Relaxed structures from a DFT study of interstitial H at the coherent twin boundary on (111) in BN (F-43m)

They can include metastable forms and reference structures, such as a clean host or a free molecule. Learned potentials proposed many of the starting structures, and made any amorphous part.

A guest at one site (B192HN192, charge +1), relaxed in r2SCAN:
385
Lattice="7.6573 -4.4209 0 0 8.8419 0 0 0 33.382" pbc="T T T"
N 3.833 -2.213 1.542
N 6.385 -2.213 1.542
N 0.004 -0.003 1.542
N 2.556 -0.003 1.542
N 5.109 -0.003 1.542
N 1.28 2.208 1.542
N 3.833 2.207 1.542
N 6.385 2.208 1.542
N 0.004 4.418 1.542
N 2.556 4.418 1.542
N 5.109 4.418 1.542
N 1.28 6.628 1.542
B 5.109 -2.95 2.057
B 1.28 -0.74 2.057
B 3.833 -0.74 2.057
B 6.385 -0.74 2.057
B 0.004 1.471 2.057
B 2.557 1.471 2.057
B 5.109 1.471 2.057
B 1.28 3.681 2.057
B 3.833 3.681 2.057
B 6.385 3.681 2.057
B 0.004 5.892 2.057
B 2.557 5.891 2.057
N 5.11 -2.951 3.628
N 1.281 -0.74 3.628
N 3.834 -0.74 3.628
N 6.386 -0.74 3.628
N 0.005 1.47 3.628
N 2.557 1.47 3.628
N 5.11 1.47 3.628
N 1.281 3.68 3.628
N 3.834 3.68 3.628
N 6.386 3.681 3.628
N 0.005 5.891 3.628
N 2.557 5.891 3.628
B 6.386 -3.688 4.141
B 2.558 -1.477 4.141
B 5.11 -1.477 4.141
B 1.281 0.733 4.141
B 3.834 0.733 4.141
B 6.387 0.733 4.141
B 0.005 2.944 4.141
B 2.558 2.943 4.141
B 5.11 2.943 4.141
B 1.282 5.154 4.141
B 3.834 5.154 4.141
B 0.005 7.365 4.141
N 6.387 -3.688 5.714
N 2.559 -1.478 5.713
N 5.111 -1.478 5.714
N 1.282 0.732 5.714
N 3.835 0.733 5.714
N 6.388 0.733 5.715
N 0.006 2.943 5.714
N 2.558 2.942 5.715
N 5.111 2.943 5.714
N 1.282 5.153 5.714
N 3.835 5.153 5.714
N 0.006 7.364 5.714
B 3.835 -2.215 6.224
B 6.388 -2.215 6.225
B 0.007 -0.005 6.225
B 2.56 -0.004 6.225
B 5.112 -0.004 6.226
B 1.282 2.206 6.226
B 3.835 2.206 6.226
B 6.388 2.207 6.226
B 0.006 4.417 6.226
B 2.559 4.416 6.226
B 5.111 4.416 6.225
B 1.283 6.626 6.225
N 3.836 -2.215 7.798
N 6.388 -2.216 7.801
N 0.008 -0.005 7.802
N 2.561 -0.005 7.799
N 5.113 -0.004 7.8
N 1.282 2.205 7.803
N 3.836 2.206 7.801
N 6.389 2.207 7.803
N 0.007 4.416 7.801
N 2.56 4.415 7.8
N 5.112 4.416 7.801
N 1.284 6.625 7.799
B 5.11 -2.951 8.31
B 1.289 -0.745 8.312
B 3.838 -0.741 8.313
B 6.388 -0.741 8.315
B 0.007 1.469 8.315
B 2.561 1.469 8.317
B 5.113 1.47 8.317
B 1.283 3.678 8.317
B 3.835 3.679 8.315
B 6.388 3.68 8.315
B 0.008 5.889 8.317
B 2.56 5.888 8.313
N 5.108 -2.95 9.902
N 1.292 -0.747 9.898
N 3.84 -0.742 9.901
N 6.388 -0.745 9.906
N 0.004 1.466 9.914
N 2.563 1.469 9.905
N 5.115 1.47 9.905
N 1.283 3.676 9.905
N 3.838 3.681 9.906
N 6.389 3.683 9.914
N 0.008 5.887 9.905
N 2.562 5.886 9.901
B 3.83 -2.212 10.416
B 6.377 -2.215 10.408
B 0.016 -0.01 10.393
B 2.574 -0.004 10.416
B 5.114 -0.002 10.419
B 1.286 2.205 10.423
B 3.84 2.207 10.423
B 6.39 2.203 10.423
B 0.008 4.412 10.423
B 2.558 4.413 10.419
B 5.106 4.426 10.408
B 1.289 6.614 10.416
N 0.19 -0.11 11.949
N 3.823 -2.208 11.995
N 6.357 -2.197 11.997
N 2.604 -0.004 11.99
N 5.115 0.008 11.993
N 1.285 2.196 11.993
N 3.843 2.214 11.995
N 6.397 2.209 11.993
N 0.004 4.406 11.995
N 2.549 4.407 11.993
N 5.081 4.434 11.997
N 1.304 6.588 11.99
B 2.562 -1.48 12.519
B 5.069 -1.431 12.525
B 1.375 0.729 12.508
B 3.852 0.743 12.517
B 6.39 0.731 12.519
B 0.011 2.943 12.527
B 2.562 2.942 12.519
B 5.113 2.939 12.527
B 1.282 5.133 12.517
B 3.773 5.166 12.525
B 0.056 7.285 12.508
B 6.033 -3.484 12.613
H 7.24 -4.18 12.665
N 6.346 -3.664 14.076
N 2.547 -1.471 14.079
N 5.089 -1.46 14.084
N 7.654 -1.473 14.078
N 1.277 0.735 14.069
N 3.828 0.742 14.08
N 6.379 0.737 14.079
N 2.551 2.948 14.079
N 5.102 2.949 14.078
N 1.271 5.154 14.08
N 3.809 5.164 14.084
N 0.002 7.367 14.069
B 5.054 -2.918 14.637
B 1.276 -0.737 14.607
B 3.816 -0.725 14.613
B 6.376 -0.729 14.61
B 0.005 1.492 14.603
B 2.554 1.478 14.609
B 5.102 1.471 14.609
B 7.653 1.469 14.609
B 1.276 3.687 14.609
B 3.819 3.683 14.61
B 6.367 3.669 14.603
B 2.535 5.899 14.613
N 5.092 -2.941 16.166
N 7.65 -2.946 16.151
N 1.27 -0.734 16.158
N 3.82 -0.732 16.164
N 6.375 -0.734 16.16
N 2.547 1.476 16.16
N 5.1 1.476 16.161
N 7.652 1.476 16.16
N 1.271 3.686 16.161
N 3.823 3.687 16.16
N 6.376 3.689 16.151
N 2.543 5.898 16.164
B 7.653 -4.419 16.685
B 3.815 -2.203 16.697
B 6.376 -2.205 16.689
B 2.545 0.004 16.691
B 5.099 0.004 16.691
B 7.653 0.003 16.69
B 1.272 2.214 16.688
B 3.824 2.212 16.69
B 6.376 2.211 16.688
B 2.546 4.424 16.691
B 5.097 4.422 16.689
B 1.269 6.634 16.691
N 7.651 -4.418 18.237
N 3.822 -2.207 18.244
N 6.376 -2.208 18.239
N 2.546 0.003 18.242
N 5.1 0.003 18.242
N 7.652 0.002 18.241
N 1.27 2.212 18.239
N 3.823 2.213 18.241
N 6.376 2.214 18.239
N 2.547 4.423 18.242
N 5.1 4.423 18.239
N 1.27 6.634 18.242
B 6.376 -3.682 18.768
B 2.546 -1.47 18.772
B 5.1 -1.471 18.77
B 7.653 -1.471 18.769
B 1.271 0.739 18.769
B 3.823 0.739 18.77
B 6.376 0.739 18.769
B 2.547 2.949 18.769
B 5.1 2.949 18.769
B 7.652 2.95 18.769
B 1.271 5.16 18.77
B 3.823 5.16 18.77
N 6.377 -3.682 20.321
N 2.548 -1.472 20.323
N 5.101 -1.472 20.322
N 7.653 -1.472 20.322
N 1.271 0.739 20.322
N 3.824 0.739 20.323
N 6.377 0.739 20.322
N 2.548 2.949 20.322
N 5.101 2.949 20.322
N 7.653 2.95 20.322
N 1.272 5.16 20.323
N 3.824 5.159 20.322
B 5.101 -2.946 20.849
B 7.653 -2.946 20.849
B 1.272 -0.735 20.85
B 3.824 -0.735 20.85
B 6.377 -0.735 20.849
B 2.548 1.475 20.849
B 5.101 1.475 20.849
B 7.653 1.476 20.849
B 1.272 3.686 20.849
B 3.825 3.686 20.849
B 6.377 3.686 20.849
B 2.548 5.896 20.85
N 5.102 -2.946 22.404
N 7.654 -2.946 22.404
N 1.273 -0.736 22.404
N 3.825 -0.736 22.404
N 6.378 -0.736 22.404
N 2.549 1.475 22.404
N 5.102 1.475 22.404
N 7.654 1.475 22.404
N 1.273 3.685 22.404
N 3.825 3.685 22.404
N 6.378 3.685 22.404
N 2.549 5.896 22.404
B 7.654 -4.42 22.929
B 3.826 -2.209 22.929
B 6.378 -2.209 22.929
B 2.549 0.001 22.929
B 5.102 0.001 22.929
B 7.654 0.001 22.929
B 1.273 2.211 22.929
B 3.826 2.211 22.929
B 6.378 2.212 22.929
B 2.549 4.422 22.929
B 5.102 4.422 22.929
B 1.273 6.633 22.929
N 7.655 -4.42 24.486
N 3.827 -2.21 24.486
N 6.379 -2.21 24.486
N 2.55 0.001 24.486
N 5.103 0.001 24.486
N 7.655 0.001 24.486
N 1.274 2.211 24.486
N 3.827 2.211 24.486
N 6.379 2.211 24.486
N 2.55 4.421 24.486
N 5.103 4.421 24.486
N 1.274 6.632 24.486
B 6.379 -3.684 25.014
B 2.551 -1.473 25.014
B 5.103 -1.473 25.014
B 7.655 -1.473 25.014
B 1.274 0.737 25.014
B 3.827 0.737 25.014
B 6.379 0.737 25.014
B 2.551 2.948 25.014
B 5.103 2.948 25.014
B 7.655 2.948 25.014
B 1.274 5.158 25.014
B 3.827 5.158 25.014
N 6.38 -3.684 26.585
N 2.552 -1.474 26.585
N 5.104 -1.474 26.585
N 7.656 -1.474 26.585
N 1.275 0.737 26.585
N 3.828 0.737 26.585
N 6.38 0.737 26.585
N 2.552 2.947 26.585
N 5.104 2.947 26.585
N 7.656 2.947 26.585
N 1.275 5.158 26.585
N 3.828 5.158 26.585
B 3.828 -2.211 27.11
B 6.381 -2.211 27.11
B -0.001 0 27.11
B 2.552 0 27.11
B 5.104 0 27.11
B 1.276 2.21 27.11
B 3.828 2.21 27.11
B 6.381 2.21 27.11
B -0.001 4.421 27.11
B 2.552 4.421 27.11
B 5.104 4.421 27.11
B 1.276 6.631 27.11
N 3.829 -2.211 28.671
N 6.381 -2.211 28.671
N 0 -0.001 28.671
N 2.553 -0.001 28.671
N 5.105 -0.001 28.671
N 1.277 2.21 28.671
N 3.829 2.21 28.671
N 6.381 2.21 28.671
N 0 4.42 28.671
N 2.553 4.42 28.671
N 5.105 4.42 28.671
N 1.277 6.631 28.671
B 5.105 -2.948 29.191
B 1.277 -0.738 29.191
B 3.829 -0.738 29.191
B 6.382 -0.738 29.191
B 0.001 1.473 29.191
B 2.553 1.473 29.191
B 5.105 1.473 29.191
B 1.277 3.683 29.191
B 3.829 3.683 29.191
B 6.382 3.683 29.191
B 0.001 5.894 29.191
B 2.553 5.894 29.191
N 5.106 -2.949 30.755
N 1.278 -0.738 30.755
N 3.83 -0.738 30.755
N 6.383 -0.738 30.755
N 0.002 1.472 30.755
N 2.554 1.472 30.755
N 5.106 1.472 30.755
N 1.278 3.683 30.755
N 3.83 3.683 30.755
N 6.383 3.683 30.755
N 0.002 5.893 30.755
N 2.554 5.893 30.755
B 6.383 -3.686 31.273
B 2.554 -1.475 31.273
B 5.107 -1.475 31.273
B 1.278 0.735 31.273
B 3.83 0.735 31.273
B 6.383 0.735 31.273
B 0.002 2.946 31.273
B 2.554 2.946 31.273
B 5.107 2.946 31.273
B 1.278 5.156 31.273
B 3.83 5.156 31.273
B 0.002 7.367 31.273
N 6.384 -3.686 32.839
N 2.555 -1.476 32.839
N 5.108 -1.476 32.839
N 1.279 0.735 32.839
N 3.831 0.735 32.839
N 6.384 0.735 32.839
N 0.003 2.945 32.839
N 2.555 2.945 32.839
N 5.108 2.945 32.839
N 1.279 5.156 32.839
N 3.831 5.155 32.839
N 0.003 7.366 32.839
B 3.832 -2.213 33.356
B 6.384 -2.213 33.356
B 0.003 -0.002 33.356
B 2.555 -0.002 33.356
B 5.108 -0.002 33.356
B 1.279 2.208 33.356
B 3.832 2.208 33.356
B 6.384 2.208 33.356
B 0.003 4.419 33.356
B 2.555 4.418 33.356
B 5.108 4.419 33.356
B 1.279 6.629 33.356

A guest at one site (B192HN192, charge +1), relaxed in r2SCAN:
385
Lattice="7.6573 -4.4209 0 0 8.8419 0 0 0 33.382" pbc="T T T"
N 3.829 -2.205 1.538
N 6.382 -2.205 1.538
N 0.001 0.006 1.538
N 2.553 0.006 1.538
N 5.105 0.006 1.538
N 1.277 2.216 1.538
N 3.829 2.216 1.538
N 6.382 2.216 1.538
N 0.001 4.427 1.538
N 2.553 4.427 1.538
N 5.105 4.427 1.538
N 1.277 6.637 1.538
B 5.105 -2.941 2.054
B 1.277 -0.73 2.054
B 3.829 -0.73 2.054
B 6.382 -0.73 2.054
B 0.001 1.48 2.054
B 2.553 1.48 2.054
B 5.105 1.48 2.054
B 1.277 3.691 2.054
B 3.829 3.691 2.054
B 6.382 3.691 2.054
B 0.001 5.901 2.054
B 2.553 5.901 2.054
N 5.106 -2.939 3.623
N 1.277 -0.728 3.623
N 3.829 -0.728 3.623
N 6.382 -0.728 3.623
N 0.001 1.482 3.623
N 2.553 1.482 3.623
N 5.105 1.482 3.623
N 1.277 3.693 3.623
N 3.829 3.693 3.623
N 6.382 3.693 3.623
N 0.001 5.903 3.623
N 2.553 5.903 3.622
B 6.382 -3.675 4.137
B 2.553 -1.465 4.137
B 5.105 -1.464 4.137
B 1.277 0.746 4.137
B 3.829 0.746 4.137
B 6.381 0.746 4.137
B 0 2.956 4.137
B 2.553 2.956 4.137
B 5.105 2.956 4.137
B 1.277 5.167 4.137
B 3.83 5.167 4.137
B 0.001 7.377 4.137
N 6.382 -3.673 5.708
N 2.553 -1.463 5.708
N 5.105 -1.463 5.708
N 1.277 0.748 5.708
N 3.829 0.748 5.708
N 6.381 0.748 5.708
N 0 2.958 5.708
N 2.553 2.958 5.708
N 5.106 2.958 5.708
N 1.277 5.169 5.707
N 3.83 5.169 5.708
N 0.001 7.379 5.708
B 3.83 -2.199 6.221
B 6.381 -2.199 6.221
B 0.001 0.011 6.22
B 2.553 0.011 6.22
B 5.105 0.012 6.221
B 1.277 2.222 6.22
B 3.83 2.222 6.221
B 6.382 2.222 6.221
B 0 4.433 6.22
B 2.554 4.433 6.22
B 5.106 4.433 6.221
B 1.277 6.643 6.22
N 3.83 -2.197 7.794
N 6.381 -2.197 7.793
N 0.001 0.013 7.793
N 2.553 0.013 7.793
N 5.105 0.013 7.794
N 1.277 2.224 7.792
N 3.83 2.224 7.793
N 6.382 2.224 7.794
N 0 4.435 7.791
N 2.554 4.435 7.791
N 5.106 4.434 7.794
N 1.277 6.645 7.793
B 5.105 -2.934 8.31
B 1.277 -0.723 8.308
B 3.83 -0.723 8.309
B 6.381 -0.723 8.309
B 0 1.488 8.308
B 2.554 1.488 8.307
B 5.106 1.487 8.31
B 1.277 3.702 8.304
B 3.83 3.698 8.309
B 6.382 3.698 8.31
B 0 5.909 8.308
B 2.554 5.909 8.308
N 5.104 -2.932 9.9
N 1.277 -0.722 9.897
N 3.829 -0.721 9.898
N 6.381 -0.722 9.898
N 0 1.49 9.894
N 2.554 1.49 9.894
N 5.107 1.489 9.9
N 1.277 3.708 9.886
N 3.83 3.7 9.897
N 6.382 3.7 9.899
N 0 5.911 9.897
N 2.553 5.911 9.896
B 3.828 -2.195 10.412
B 6.38 -2.195 10.412
B 0 0.016 10.407
B 2.554 0.015 10.405
B 5.106 0.015 10.413
B 1.277 2.241 10.391
B 3.831 2.226 10.411
B 6.383 2.226 10.413
B 0 4.438 10.408
B 2.555 4.439 10.407
B 5.106 4.436 10.414
B 1.276 6.645 10.406
N 1.278 2.258 11.948
N 3.824 -2.193 11.993
N 6.379 -2.196 11.988
N 0.006 0.021 11.991
N 2.549 0.021 11.988
N 5.105 0.014 11.989
N 7.656 0.016 11.985
N 3.832 2.226 11.987
N 6.388 2.227 11.993
N 2.556 4.441 11.983
N 5.107 4.435 11.989
N 1.276 6.642 11.988
B 1.275 0.815 12.426
B 6.381 -3.671 12.504
B 5.103 -1.46 12.505
B 7.651 -1.452 12.494
B 6.381 0.748 12.502
B 3.833 0.753 12.501
B 2.563 2.976 12.491
B 5.109 2.961 12.506
B 1.276 5.162 12.5
B 3.832 5.171 12.502
B 0.01 7.377 12.495
B 2.542 7.373 12.489
H 1.658 0.005 14.046
N 1.303 0.939 13.985
N 6.389 -3.686 14.077
N 5.098 -1.471 14.078
N 7.652 -1.465 14.073
N 3.824 0.745 14.075
N 6.374 0.729 14.077
N 7.653 2.92 14.093
N 2.575 2.988 14.071
N 5.113 2.95 14.078
N 1.275 5.145 14.079
N 3.84 5.161 14.077
N 2.541 7.34 14.095
B 5.107 -2.945 14.603
B 7.636 -2.927 14.601
B 3.837 -0.733 14.616
B 6.374 -0.741 14.601
B 7.638 1.415 14.611
B 5.108 1.474 14.603
B 2.594 1.555 14.593
B 1.278 3.682 14.602
B 3.844 3.695 14.601
B 6.373 3.684 14.614
B 2.566 5.836 14.614
B 1.242 7.72 14.762
N 2.551 1.468 16.15
N 6.38 -0.751 16.162
N 3.829 -0.747 16.162
N 7.654 1.446 16.171
N 0.005 1.457 16.154
N 5.106 1.463 16.162
N 1.277 3.669 16.162
N 3.833 3.674 16.163
N 6.379 3.673 16.165
N 2.555 5.868 16.171
N 5.106 5.885 16.162
N 1.27 8.066 16.178
B 6.379 -2.223 16.691
B 2.567 -0.009 16.685
B 5.109 -0.01 16.693
B 7.654 -0.026 16.697
B 1.277 2.199 16.689
B 3.833 2.202 16.691
B 6.376 2.195 16.696
B 2.556 4.396 16.698
B 5.102 4.411 16.694
B 7.64 4.408 16.694
B 1.275 6.57 16.73
B 3.834 6.616 16.695
N 6.382 -2.225 18.243
N 2.551 -0.013 18.236
N 5.105 -0.013 18.244
N 1.277 2.196 18.242
N 3.829 2.197 18.243
N 6.381 2.197 18.245
N 0 4.403 18.248
N 2.553 4.404 18.248
N 5.105 4.409 18.245
N 3.829 6.618 18.244
N 0 8.827 18.241
N 1.276 6.609 18.255
B 5.106 -1.486 18.773
B 1.276 0.725 18.77
B 3.83 0.725 18.772
B 6.381 0.722 18.775
B 0 2.932 18.775
B 2.553 2.932 18.775
B 5.104 2.935 18.774
B 7.654 2.933 18.777
B 1.276 5.135 18.783
B 3.829 5.144 18.776
B 6.38 5.146 18.774
B 2.556 7.355 18.774
N 5.106 -1.485 20.324
N 1.277 0.724 20.322
N 3.828 0.725 20.323
N 6.381 0.725 20.326
N 0 2.934 20.326
N 2.553 2.934 20.326
N 5.105 2.936 20.325
N 1.276 5.143 20.329
N 3.829 5.146 20.326
N 6.382 5.146 20.324
N 0 7.356 20.325
N 2.553 7.357 20.324
B 3.829 -0.748 20.853
B 6.382 -0.749 20.854
B 0 1.462 20.853
B 2.553 1.462 20.853
B 5.105 1.462 20.853
B 1.276 3.671 20.856
B 3.829 3.672 20.854
B 6.381 3.673 20.854
B 0 5.882 20.855
B 2.553 5.883 20.854
B 5.105 5.883 20.853
B 1.276 8.094 20.853
N 3.829 -0.746 22.405
N 6.381 -0.747 22.406
N 0 1.464 22.406
N 2.553 1.463 22.405
N 5.105 1.464 22.406
N 1.276 3.674 22.407
N 3.829 3.674 22.406
N 6.381 3.675 22.406
N 0 5.885 22.406
N 2.553 5.885 22.406
N 5.105 5.885 22.406
N 1.277 8.095 22.405
B 6.382 -2.22 22.933
B 2.553 -0.009 22.932
B 5.105 -0.009 22.932
B 1.277 2.201 22.933
B 3.829 2.201 22.932
B 6.381 2.201 22.933
B 0 4.412 22.933
B 2.553 4.412 22.933
B 5.105 4.412 22.933
B 1.276 6.623 22.933
B 3.829 6.623 22.933
B 0 8.833 22.932
N 6.381 -2.218 24.487
N 2.553 -0.007 24.486
N 5.105 -0.007 24.487
N 1.277 2.203 24.487
N 3.829 2.203 24.487
N 6.381 2.203 24.487
N 0 4.414 24.487
N 2.553 4.414 24.487
N 5.105 4.414 24.487
N 1.276 6.624 24.487
N 3.829 6.624 24.487
N 0 8.835 24.487
B 5.105 -1.48 25.016
B 1.277 0.73 25.016
B 3.829 0.73 25.016
B 6.381 0.73 25.016
B 0 2.941 25.016
B 2.553 2.941 25.016
B 5.105 2.941 25.016
B 1.276 5.151 25.016
B 3.829 5.151 25.016
B 6.381 5.151 25.016
B 0 7.362 25.016
B 2.553 7.362 25.016
N 5.105 -1.478 26.585
N 1.277 0.732 26.585
N 3.829 0.732 26.585
N 6.381 0.732 26.585
N 0 2.943 26.585
N 2.553 2.943 26.585
N 5.105 2.943 26.585
N 1.277 5.153 26.585
N 3.829 5.153 26.585
N 6.381 5.153 26.585
N 0 7.364 26.585
N 2.553 7.364 26.585
B 6.381 -2.214 27.112
B 2.553 -0.004 27.112
B 5.105 -0.004 27.112
B 1.277 2.207 27.112
B 3.829 2.207 27.112
B 6.381 2.207 27.112
B 0 4.417 27.112
B 2.553 4.417 27.112
B 5.105 4.417 27.112
B 1.277 6.628 27.112
B 3.829 6.628 27.112
B 0 8.838 27.112
N 6.381 -2.212 28.67
N 2.553 -0.002 28.67
N 5.105 -0.002 28.67
N 1.277 2.209 28.67
N 3.829 2.209 28.67
N 6.381 2.209 28.67
N 0 4.419 28.67
N 2.553 4.419 28.67
N 5.105 4.419 28.67
N 1.277 6.63 28.67
N 3.829 6.63 28.67
N 0 8.84 28.67
B 3.829 -0.738 29.192
B 6.381 -0.738 29.192
B 0 1.472 29.192
B 2.553 1.472 29.192
B 5.105 1.472 29.192
B 1.277 3.683 29.192
B 3.829 3.683 29.192
B 6.381 3.683 29.192
B 0 5.893 29.192
B 2.553 5.893 29.192
B 5.105 5.893 29.192
B 1.277 8.104 29.192
N 5.105 -2.947 30.753
N 1.277 -0.736 30.753
N 3.829 -0.736 30.753
N 6.381 -0.736 30.753
N 0 1.474 30.753
N 2.553 1.474 30.753
N 5.105 1.474 30.753
N 1.277 3.685 30.753
N 3.829 3.685 30.753
N 6.381 3.685 30.753
N 0 5.895 30.753
N 2.553 5.895 30.753
B 6.382 -3.683 31.273
B 2.553 -1.472 31.273
B 5.105 -1.472 31.273
B 1.277 0.738 31.273
B 3.829 0.738 31.273
B 6.382 0.738 31.273
B 0 2.949 31.273
B 2.553 2.949 31.273
B 5.105 2.949 31.273
B 1.277 5.159 31.273
B 3.829 5.159 31.273
B 0 7.37 31.273
N 6.382 -3.681 32.836
N 2.553 -1.47 32.836
N 5.105 -1.47 32.836
N 1.277 0.74 32.836
N 3.829 0.74 32.836
N 6.382 0.74 32.836
N 0 2.951 32.836
N 2.553 2.951 32.836
N 5.105 2.951 32.836
N 1.277 5.161 32.836
N 3.829 5.161 32.836
N 0 7.372 32.836
B 3.829 -2.207 33.354
B 6.382 -2.207 33.354
B 0 0.004 33.354
B 2.553 0.004 33.354
B 5.105 0.004 33.354
B 1.277 2.214 33.354
B 3.829 2.214 33.354
B 6.382 2.214 33.354
B 0 4.425 33.354
B 2.553 4.425 33.354
B 5.105 4.425 33.354
B 1.277 6.635 33.354
